Relaxed structures from a DFT study of CHCHC(CCH)CHC adsorbed on Ru(10-15)

They can include metastable forms and reference structures, such as a clean host or a free molecule. Learned potentials proposed many of the starting structures, and made any amorphous part.

A slab (C7H4Ru80), relaxed in rev-vdW-DF2 with the first 40 atoms held:
91
Lattice="12.5651 0 0 -1.1695 10.7792 0 0 0 22.5" pbc="T T F"
Ru 6.883 0.747 6
Ru 6.591 3.442 6
Ru 6.299 6.136 6
Ru 6.006 8.831 6
Ru 0.308 0.034 6.134
Ru 0.016 2.728 6.134
Ru -0.276 5.423 6.134
Ru -0.569 8.118 6.134
Ru 4.544 1.856 6.804
Ru 4.252 4.551 6.804
Ru 3.96 7.246 6.804
Ru 3.667 9.941 6.804
Ru 10.535 1.143 6.937
Ru 10.242 3.838 6.937
Ru 9.95 6.533 6.937
Ru 9.657 9.227 6.937
Ru 2.498 0.271 7.607
Ru 2.205 2.966 7.607
Ru 1.913 5.661 7.607
Ru 1.621 8.355 7.607
Ru 8.196 2.252 7.741
Ru 7.903 4.947 7.741
Ru 7.611 7.642 7.741
Ru 7.318 10.337 7.741
Ru 0.159 1.381 8.411
Ru -0.134 4.075 8.411
Ru -0.426 6.77 8.411
Ru -0.718 9.465 8.411
Ru 6.149 0.667 8.544
Ru 5.857 3.362 8.544
Ru 5.564 6.057 8.544
Ru 5.272 8.752 8.544
Ru 10.385 2.49 9.214
Ru 10.092 5.185 9.214
Ru 9.8 7.88 9.214
Ru 9.508 10.574 9.214
Ru 3.81 1.777 9.348
Ru 3.518 4.471 9.348
Ru 3.225 7.166 9.348
Ru 2.933 9.861 9.348
Ru 8.332 0.903 10.017
Ru 8.05 3.605 10.007
Ru 7.747 6.299 10.002
Ru 7.464 8.993 10.016
Ru 1.766 0.189 10.13
Ru 1.467 2.882 10.133
Ru 1.175 5.592 10.114
Ru 0.882 8.271 10.127
Ru 6.002 2.008 10.805
Ru 5.707 4.713 10.809
Ru 5.422 7.407 10.801
Ru 5.12 10.109 10.814
Ru 11.973 1.268 10.914
Ru 11.699 3.993 10.95
Ru 11.383 6.691 10.928
Ru 11.088 9.387 10.949
Ru 3.904 0.421 11.636
Ru 3.618 3.107 11.648
Ru 9.649 2.438 11.704
Ru 9.337 5.129 11.704
Ru 3.333 5.821 11.654
Ru 9.04 7.79 11.73
Ru 3.028 8.495 11.657
Ru 8.734 10.488 11.792
Ru 1.363 4.266 12.324
Ru 0.964 6.911 12.345
Ru 0.699 9.603 12.344
Ru 1.564 1.527 12.355
Ru 7.319 3.589 12.519
Ru 6.959 6.224 12.473
Ru 6.644 8.892 12.49
Ru 7.65 0.769 12.591
Ru 11.976 2.677 13.14
Ru 11.294 8.035 13.094
Ru 10.929 10.732 13.108
Ru 4.968 4.67 13.233
Ru 11.473 5.266 13.18
Ru 4.717 7.324 13.232
Ru 4.386 9.966 13.235
Ru 5.286 1.939 13.251
C 10.112 2.021 13.728
C 10.057 0.583 13.754
C 7.119 2.105 14.013
C 9.409 3.075 14.463
C 7.977 3.065 14.639
H 9.704 0.066 14.662
C 11.686 3.908 14.787
C 10.282 4.102 14.983
H 7.561 3.761 15.378
H -0.144 4.207 15.543
H 9.869 4.831 15.691

A slab (C7H4Ru80), relaxed in rev-vdW-DF2 with the first 40 atoms held:
91
Lattice="12.5651 0 0 -1.1695 10.7792 0 0 0 22.5" pbc="T T F"
Ru 6.883 0.747 6
Ru 6.591 3.442 6
Ru 6.299 6.136 6
Ru 6.006 8.831 6
Ru 0.308 0.034 6.134
Ru 0.016 2.728 6.134
Ru -0.276 5.423 6.134
Ru -0.569 8.118 6.134
Ru 4.544 1.856 6.804
Ru 4.252 4.551 6.804
Ru 3.96 7.246 6.804
Ru 3.667 9.941 6.804
Ru 10.535 1.143 6.937
Ru 10.242 3.838 6.937
Ru 9.95 6.533 6.937
Ru 9.657 9.227 6.937
Ru 2.498 0.271 7.607
Ru 2.205 2.966 7.607
Ru 1.913 5.661 7.607
Ru 1.621 8.355 7.607
Ru 8.196 2.252 7.741
Ru 7.903 4.947 7.741
Ru 7.611 7.642 7.741
Ru 7.318 10.337 7.741
Ru 0.159 1.381 8.411
Ru -0.134 4.075 8.411
Ru -0.426 6.77 8.411
Ru -0.718 9.465 8.411
Ru 6.149 0.667 8.544
Ru 5.857 3.362 8.544
Ru 5.564 6.057 8.544
Ru 5.272 8.752 8.544
Ru 10.385 2.49 9.214
Ru 10.092 5.185 9.214
Ru 9.8 7.88 9.214
Ru 9.508 10.574 9.214
Ru 3.81 1.777 9.348
Ru 3.518 4.471 9.348
Ru 3.225 7.166 9.348
Ru 2.933 9.861 9.348
Ru 8.331 0.899 10.005
Ru 8.029 3.598 9.988
Ru 7.766 6.286 10.029
Ru 7.467 8.992 10.01
Ru 1.76 0.19 10.123
Ru 1.476 2.883 10.123
Ru 1.172 5.582 10.124
Ru 0.882 8.279 10.125
Ru 6.006 2.023 10.805
Ru 5.72 4.707 10.812
Ru 5.41 7.407 10.802
Ru 5.112 10.093 10.805
Ru 11.704 3.982 10.944
Ru 11.402 6.708 10.939
Ru 11.08 9.396 10.929
Ru 11.951 1.312 10.963
Ru 3.919 0.418 11.635
Ru 3.638 3.111 11.635
Ru 3.341 5.811 11.639
Ru 3.045 8.516 11.638
Ru 9.637 2.348 11.726
Ru 8.742 10.511 11.728
Ru 9 7.838 11.769
Ru 9.335 5.122 11.863
Ru 1.549 1.528 12.348
Ru 1.338 4.198 12.33
Ru 1.058 6.941 12.334
Ru 0.693 9.635 12.335
Ru 7.522 0.783 12.484
Ru 6.923 6.234 12.504
Ru 6.646 8.924 12.479
Ru 7.22 3.486 12.61
Ru 11.87 2.672 13.138
Ru 11.73 5.35 13.135
Ru 11.02 10.732 13.1
Ru 5.287 1.928 13.236
C 9.16 3.55 13.245
Ru 4.999 4.625 13.237
Ru 4.698 7.331 13.232
Ru 11.274 7.998 13.169
Ru 4.409 10.018 13.239
C 9.61 6.036 13.694
C 9.294 7.412 13.775
C 10.014 3.739 14.406
C 10.271 5.164 14.652
H 8.878 7.878 14.676
C -0.568 6.924 14.813
H 10.059 3.003 15.22
C 11.423 5.739 15.34
H 0.367 7.233 15.297
H 11.924 5.171 16.131

A slab (C7H4Ru80), relaxed in rev-vdW-DF2 with the first 40 atoms held:
91
Lattice="12.5651 0 0 -1.1695 10.7792 0 0 0 22.5" pbc="T T F"
Ru 6.883 0.747 6
Ru 6.591 3.442 6
Ru 6.299 6.136 6
Ru 6.006 8.831 6
Ru 0.308 0.034 6.134
Ru 0.016 2.728 6.134
Ru -0.276 5.423 6.134
Ru -0.569 8.118 6.134
Ru 4.544 1.856 6.804
Ru 4.252 4.551 6.804
Ru 3.96 7.246 6.804
Ru 3.667 9.941 6.804
Ru 10.535 1.143 6.937
Ru 10.242 3.838 6.937
Ru 9.95 6.533 6.937
Ru 9.657 9.227 6.937
Ru 2.498 0.271 7.607
Ru 2.205 2.966 7.607
Ru 1.913 5.661 7.607
Ru 1.621 8.355 7.607
Ru 8.196 2.252 7.741
Ru 7.903 4.947 7.741
Ru 7.611 7.642 7.741
Ru 7.318 10.337 7.741
Ru 0.159 1.381 8.411
Ru -0.134 4.075 8.411
Ru -0.426 6.77 8.411
Ru -0.718 9.465 8.411
Ru 6.149 0.667 8.544
Ru 5.857 3.362 8.544
Ru 5.564 6.057 8.544
Ru 5.272 8.752 8.544
Ru 10.385 2.49 9.214
Ru 10.092 5.185 9.214
Ru 9.8 7.88 9.214
Ru 9.508 10.574 9.214
Ru 3.81 1.777 9.348
Ru 3.518 4.471 9.348
Ru 3.225 7.166 9.348
Ru 2.933 9.861 9.348
Ru 8.338 0.908 10.017
Ru 8.039 3.604 10.021
Ru 7.762 6.3 10.007
Ru 7.455 8.995 10.002
Ru 1.766 0.181 10.126
Ru 1.472 2.879 10.121
Ru 1.177 5.577 10.13
Ru 0.88 8.283 10.115
Ru 5.998 2.023 10.811
Ru 5.712 4.706 10.798
Ru 5.413 7.413 10.807
Ru 5.13 10.104 10.799
Ru 11.974 1.304 10.935
Ru 11.673 3.966 10.917
Ru 11.09 9.388 10.927
Ru 11.4 6.68 10.961
Ru 3.61 3.117 11.636
Ru 3.322 5.806 11.643
Ru 3.911 0.409 11.656
Ru 9.617 2.399 11.724
Ru 9.348 5.114 11.719
Ru 9.047 7.824 11.705
Ru 3.04 8.519 11.656
Ru 8.749 10.492 11.73
Ru 1.611 1.504 12.327
Ru 1.277 4.224 12.336
Ru 1.057 6.945 12.325
Ru 0.661 9.595 12.35
Ru 7.535 0.835 12.487
Ru 7.018 6.296 12.512
Ru 6.664 8.926 12.474
Ru 7.338 3.481 12.576
Ru 11.848 2.662 13.123
Ru 10.996 10.756 13.084
Ru 5.265 1.888 13.235
Ru 4.979 4.645 13.243
Ru 11.716 5.384 13.217
Ru 4.672 7.374 13.231
Ru 11.179 7.968 13.18
Ru 4.434 10.029 13.23
C 9.696 4.77 13.708
C 6.806 4.822 14.01
C 10.544 3.758 14.214
C 9.045 5.848 14.47
C 7.621 5.823 14.645
C 11.357 6.657 14.806
C 9.945 6.839 14.997
H 10.546 3.56 15.302
H 7.179 6.512 15.374
H -0.494 6.955 15.583
H 9.546 7.569 15.713

A slab (C7H4Ru80), relaxed in rev-vdW-DF2 with the first 40 atoms held:
91
Lattice="12.5651 0 0 -1.1695 10.7792 0 0 0 22.5" pbc="T T F"
Ru 6.883 0.747 6
Ru 6.591 3.442 6
Ru 6.299 6.136 6
Ru 6.006 8.831 6
Ru 0.308 0.034 6.134
Ru 0.016 2.728 6.134
Ru -0.276 5.423 6.134
Ru -0.569 8.118 6.134
Ru 4.544 1.856 6.804
Ru 4.252 4.551 6.804
Ru 3.96 7.246 6.804
Ru 3.667 9.941 6.804
Ru 10.535 1.143 6.937
Ru 10.242 3.838 6.937
Ru 9.95 6.533 6.937
Ru 9.657 9.227 6.937
Ru 2.498 0.271 7.607
Ru 2.205 2.966 7.607
Ru 1.913 5.661 7.607
Ru 1.621 8.355 7.607
Ru 8.196 2.252 7.741
Ru 7.903 4.947 7.741
Ru 7.611 7.642 7.741
Ru 7.318 10.337 7.741
Ru 0.159 1.381 8.411
Ru -0.134 4.075 8.411
Ru -0.426 6.77 8.411
Ru -0.718 9.465 8.411
Ru 6.149 0.667 8.544
Ru 5.857 3.362 8.544
Ru 5.564 6.057 8.544
Ru 5.272 8.752 8.544
Ru 10.385 2.49 9.214
Ru 10.092 5.185 9.214
Ru 9.8 7.88 9.214
Ru 9.508 10.574 9.214
Ru 3.81 1.777 9.348
Ru 3.518 4.471 9.348
Ru 3.225 7.166 9.348
Ru 2.933 9.861 9.348
Ru 8.353 0.903 10.004
Ru 8.049 3.594 10.002
Ru 7.749 6.296 9.991
Ru 7.478 8.99 9.994
Ru 1.762 0.189 10.113
Ru 1.474 2.882 10.112
Ru 1.182 5.581 10.123
Ru 0.892 8.277 10.125
Ru 5.991 2.008 10.803
Ru 5.694 4.691 10.791
Ru 5.399 7.41 10.777
Ru 5.12 10.094 10.799
Ru 11.972 1.307 10.938
Ru 11.685 4.004 10.946
Ru 11.414 6.691 10.918
Ru 11.101 9.375 10.948
Ru 3.914 0.433 11.633
Ru 3.323 5.812 11.622
Ru 9.629 2.41 11.738
Ru 3.636 3.117 11.661
Ru 9.355 5.111 11.722
Ru 9.063 7.805 11.748
Ru 3.046 8.51 11.66
Ru 8.755 10.488 11.735
Ru 1.572 1.532 12.333
Ru 1.31 4.214 12.329
Ru 0.992 6.925 12.342
Ru 0.705 9.636 12.336
Ru 7.569 0.835 12.459
Ru 7.242 3.468 12.462
Ru 6.993 6.141 12.471
Ru 6.778 9.004 12.493
Ru 11.901 2.667 13.081
Ru 11.53 5.383 13.097
Ru 11.24 8.002 13.113
Ru 11.03 10.744 13.082
Ru 5.342 1.898 13.232
Ru 5.033 4.576 13.313
Ru 4.479 9.998 13.267
C 9.626 6.544 13.392
Ru 4.62 7.311 13.366
C 6.614 7.732 14.066
C 8.542 6.023 14.238
C 5.78 8.81 14.49
C 7.225 6.514 14.592
H 8.749 5.047 14.701
C 4.843 5.932 14.892
C 6.197 5.618 15.185
H 5.851 9.172 15.527
H 4.022 5.628 15.557
H 6.493 4.892 15.949

A slab (C7H4Ru80), relaxed in rev-vdW-DF2 with the first 40 atoms held:
91
Lattice="12.5651 0 0 -1.1695 10.7792 0 0 0 22.5" pbc="T T F"
Ru 6.883 0.747 6
Ru 6.591 3.442 6
Ru 6.299 6.136 6
Ru 6.006 8.831 6
Ru 0.308 0.034 6.134
Ru 0.016 2.728 6.134
Ru -0.276 5.423 6.134
Ru -0.569 8.118 6.134
Ru 4.544 1.856 6.804
Ru 4.252 4.551 6.804
Ru 3.96 7.246 6.804
Ru 3.667 9.941 6.804
Ru 10.535 1.143 6.937
Ru 10.242 3.838 6.937
Ru 9.95 6.533 6.937
Ru 9.657 9.227 6.937
Ru 2.498 0.271 7.607
Ru 2.205 2.966 7.607
Ru 1.913 5.661 7.607
Ru 1.621 8.355 7.607
Ru 8.196 2.252 7.741
Ru 7.903 4.947 7.741
Ru 7.611 7.642 7.741
Ru 7.318 10.337 7.741
Ru 0.159 1.381 8.411
Ru -0.134 4.075 8.411
Ru -0.426 6.77 8.411
Ru -0.718 9.465 8.411
Ru 6.149 0.667 8.544
Ru 5.857 3.362 8.544
Ru 5.564 6.057 8.544
Ru 5.272 8.752 8.544
Ru 10.385 2.49 9.214
Ru 10.092 5.185 9.214
Ru 9.8 7.88 9.214
Ru 9.508 10.574 9.214
Ru 3.81 1.777 9.348
Ru 3.518 4.471 9.348
Ru 3.225 7.166 9.348
Ru 2.933 9.861 9.348
Ru 8.35 0.908 9.998
Ru 8.056 3.601 10.004
Ru 7.769 6.299 10.011
Ru 7.478 8.995 10
Ru 1.778 0.193 10.12
Ru 1.462 2.875 10.1
Ru 1.187 5.581 10.114
Ru 0.888 8.265 10.122
Ru 5.99 2.023 10.806
Ru 5.692 4.698 10.807
Ru 5.417 7.416 10.8
Ru 5.108 10.088 10.806
Ru 11.972 1.303 10.924
Ru 11.658 3.999 10.921
Ru 11.379 6.69 10.925
Ru 11.09 9.383 10.926
Ru 3.949 0.42 11.642
Ru 3.406 5.846 11.612
Ru 9.619 2.401 11.75
Ru 3.667 3.122 11.674
Ru 9.05 7.809 11.744
Ru 3.041 8.53 11.729
Ru 8.75 10.497 11.74
Ru 9.327 5.107 11.751
Ru 0.661 9.649 12.333
Ru 1.553 1.48 12.42
Ru 1.202 4.232 12.366
Ru 7.033 6.211 12.448
Ru 1.007 6.928 12.42
Ru 7.549 0.821 12.463
Ru 7.277 3.516 12.47
Ru 6.704 8.922 12.467
Ru 11.769 2.637 13.078
Ru 11.523 5.356 13.079
Ru 11.288 8.051 13.077
Ru 10.988 10.737 13.072
Ru 5.374 1.937 13.261
Ru 5.116 4.664 13.343
Ru 4.8 7.39 13.333
Ru 4.518 10.069 13.266
C 2.534 2.958 13.358
C 2.846 6.261 13.555
C 2.631 7.685 13.693
C 2.222 3.946 14.337
C 3.136 5.129 14.452
H 2.354 8.178 14.632
C 5.272 6.157 14.931
H 1.589 3.692 15.195
C 4.251 5.241 15.334
H 6.152 6.284 15.57
H 4.363 4.567 16.189

A slab (C7H4Ru80), relaxed in rev-vdW-DF2 with the first 40 atoms held:
91
Lattice="12.5651 0 0 -1.1695 10.7792 0 0 0 22.5" pbc="T T F"
Ru 6.883 0.747 6
Ru 6.591 3.442 6
Ru 6.299 6.136 6
Ru 6.006 8.831 6
Ru 0.308 0.034 6.134
Ru 0.016 2.728 6.134
Ru -0.276 5.423 6.134
Ru -0.569 8.118 6.134
Ru 4.544 1.856 6.804
Ru 4.252 4.551 6.804
Ru 3.96 7.246 6.804
Ru 3.667 9.941 6.804
Ru 10.535 1.143 6.937
Ru 10.242 3.838 6.937
Ru 9.95 6.533 6.937
Ru 9.657 9.227 6.937
Ru 2.498 0.271 7.607
Ru 2.205 2.966 7.607
Ru 1.913 5.661 7.607
Ru 1.621 8.355 7.607
Ru 8.196 2.252 7.741
Ru 7.903 4.947 7.741
Ru 7.611 7.642 7.741
Ru 7.318 10.337 7.741
Ru 0.159 1.381 8.411
Ru -0.134 4.075 8.411
Ru -0.426 6.77 8.411
Ru -0.718 9.465 8.411
Ru 6.149 0.667 8.544
Ru 5.857 3.362 8.544
Ru 5.564 6.057 8.544
Ru 5.272 8.752 8.544
Ru 10.385 2.49 9.214
Ru 10.092 5.185 9.214
Ru 9.8 7.88 9.214
Ru 9.508 10.574 9.214
Ru 3.81 1.777 9.348
Ru 3.518 4.471 9.348
Ru 3.225 7.166 9.348
Ru 2.933 9.861 9.348
Ru 8.355 0.908 10.008
Ru 8.054 3.598 9.99
Ru 7.769 6.293 10.018
Ru 7.468 8.993 10.009
Ru 1.769 0.194 10.118
Ru 1.483 2.873 10.1
Ru 1.187 5.588 10.106
Ru 0.884 8.278 10.096
Ru 6.004 2.014 10.792
Ru 5.694 4.71 10.816
Ru 5.41 7.409 10.807
Ru 5.122 10.091 10.801
Ru 11.96 1.307 10.927
Ru 11.66 3.997 10.946
Ru 11.364 6.692 10.92
Ru 11.082 9.387 10.931
Ru 3.641 3.107 11.628
Ru 3.922 0.433 11.652
Ru 9.647 2.408 11.743
Ru 9.321 5.092 11.747
Ru 3.379 5.832 11.656
Ru 9.036 7.8 11.745
Ru 3.053 8.531 11.706
Ru 8.753 10.5 11.74
Ru 1.599 1.512 12.309
Ru 1.325 4.181 12.312
Ru 0.649 9.651 12.325
Ru 0.978 6.996 12.368
Ru 7.55 0.81 12.466
Ru 7.254 3.514 12.475
Ru 7.023 6.213 12.457
Ru 6.678 8.891 12.487
Ru 11.555 5.405 13.145
Ru 11.272 8.04 13.082
Ru 10.998 10.771 13.078
Ru 5.336 1.936 13.223
Ru 11.883 2.637 13.167
Ru 5.114 4.569 13.335
Ru 4.498 10.067 13.26
Ru 4.747 7.359 13.353
C 2.622 6.361 13.549
C 2.585 7.803 13.668
C 0.287 4.236 14.094
C 2.668 5.251 14.516
C 1.634 4.236 14.59
H 2.3 8.326 14.589
C 5.005 5.997 14.888
H 1.943 3.336 15.14
C 3.906 5.126 15.214
H 5.84 6.075 15.594
H 3.97 4.414 16.045
